Relaxed structures from a DFT study of gaseous CF2BrCF2Br; name: 1,2-dibromotetrafluoroethane

They can include metastable forms and fragments. An ion may have rearranged or come apart. Learned potentials proposed many of the starting structures.

The neutral form of the molecule with SMILES BrC(F)(F)C(F)(F)Br (2 Br, 2 C and 4 F atoms, singlet), relaxed in ωB97X-D3(BJ):
8
pbc="F F F"
Br 1.819 -1.43 0.037
C 0.751 0.164 -0.111
F 0.912 0.698 -1.325
F 1.149 1.053 0.805
C -0.751 -0.164 0.11
F -0.912 -0.699 1.324
F -1.149 -1.052 -0.806
Br -1.818 1.431 -0.035

The cation of the molecule with SMILES BrC(F)(F)C(F)(F)Br (2 Br, 2 C and 4 F atoms, charge +1, doublet), relaxed in ωB97X-D3(BJ):
8
pbc="F F F"
Br 1.613 0.917 -1.084
C 0.719 -0.212 0.302
F 0.94 0.317 1.479
F 1.173 -1.435 0.23
C -0.795 -0.117 -0.082
F -1.579 -0.322 0.942
F -1.082 -0.919 -1.076
Br -0.988 1.771 -0.711

The anion of the molecule with SMILES BrC(F)(F)C(F)(F)Br (2 Br, 2 C and 4 F atoms, charge -1, doublet), relaxed in ωB97X-D3(BJ):
8
pbc="F F F"
Br 1.99 -1.528 0.157
C 0.749 0.114 -0.082
F 1.005 0.564 -1.31
F 1.177 1.001 0.814
C -0.679 -0.227 0.103
F -0.939 -0.676 1.338
F -1.111 -1.119 -0.797
Br -2.192 1.871 -0.223

The neutral form of the molecule with SMILES F[C](Br)C(F)(F)Br (2 Br, 2 C and 3 F atoms, doublet), relaxed in ωB97X-D3(BJ):
7
pbc="F F F"
F 1.522 -0.735 -0.783
C 0.894 -0.04 0.15
Br 1.61 1.616 0.543
C -0.595 -0.222 0.147
F -0.889 -1.531 0.164
F -1.137 0.352 1.226
Br -1.403 0.56 -1.447

The cation of the molecule with SMILES F[C](Br)C(F)(F)Br (2 Br, 2 C and 3 F atoms, charge +1, singlet), relaxed in ωB97X-D3(BJ):
7
pbc="F F F"
F 1.716 -0.268 -0.539
C 0.767 0.333 0.035
Br 1.017 1.965 0.687
C -0.562 -0.42 0.107
F -0.351 -1.72 0.183
F -1.295 0.002 1.119
Br -1.293 0.109 -1.592

The anion of the molecule with SMILES F[C](Br)C(F)(F)Br (2 Br, 2 C and 3 F atoms, charge -1, singlet), relaxed in ωB97X-D3(BJ):
7
pbc="F F F"
F 1.64 -0.815 -0.623
C 0.874 -0.032 0.144
Br 1.581 1.64 0.532
C -0.333 -0.419 0.513
F -0.83 -1.6 0.223
F -1.125 0.283 1.285
Br -1.807 0.943 -2.073
